Relaxed surfaces of AlAsSe3 (Cmc21)

Miller indices refer to the conventional cell with roughly a = 3.7 Å, b = 19.0 Å, c = 6.4 Å. A slab's termination, or an adsorbate's site, needn't be the most stable one. Unless it was free, the lattice is the bulk crystal's, which may come from another functional.

A (010) slab (4 Al, 4 As and 12 Se atoms), relaxed in r2SCAN+rVV10:
20
Lattice="3.711 0 0 0 6.4238 0 0 0 29.993" pbc="T T F"
Se 0 1.146 7.002
Se 1.855 4.185 7.201
As 1.855 0.01 8.281
Al 0 3.204 8.623
Se 1.855 2.192 10.144
Se 0 5.402 10.299
Al 1.855 6.421 11.817
As 0 3.232 12.162
Se 0 0.976 13.238
Se 1.855 4.362 13.445
Se 1.855 1.15 16.548
Se 0 4.188 16.755
As 0 0.02 17.831
Al 1.855 3.209 18.176
Se 0 2.19 19.694
Se 1.855 5.404 19.849
Al 0 6.416 21.37
As 1.855 3.221 21.712
Se 1.855 0.973 22.792
Se 0 4.357 22.991

A (010) slab (6 Al, 6 As and 18 Se atoms), relaxed in r2SCAN+rVV10 with the first 10 atoms held:
30
Lattice="3.711 0 0 0 6.4238 0 0 0 39.5453" pbc="T T F"
Se 1.855 1.159 16.512
Se 0 4.179 16.716
As 0 0.022 17.836
Al 1.855 3.204 18.149
Se 0 2.183 19.709
Se 1.855 5.395 19.837
Al 0 6.416 21.396
As 1.855 3.234 21.709
Se 1.855 0.967 22.829
Se 0 4.371 23.033
Se 0 1.146 7.002
Se 1.855 4.185 7.201
As 1.855 0.01 8.281
Al 0 3.204 8.623
Se 1.855 2.192 10.144
Se 0 5.402 10.299
Al 1.855 6.421 11.817
As 0 3.232 12.162
Se 0 0.976 13.238
Se 1.855 4.362 13.445
Se 0 1.15 26.1
Se 1.855 4.188 26.308
As 1.855 0.02 27.383
Al 0 3.209 27.729
Se 1.855 2.19 29.246
Se 0 5.404 29.401
Al 1.855 6.416 30.922
As 0 3.221 31.264
Se 0 0.973 32.344
Se 1.855 4.357 32.543
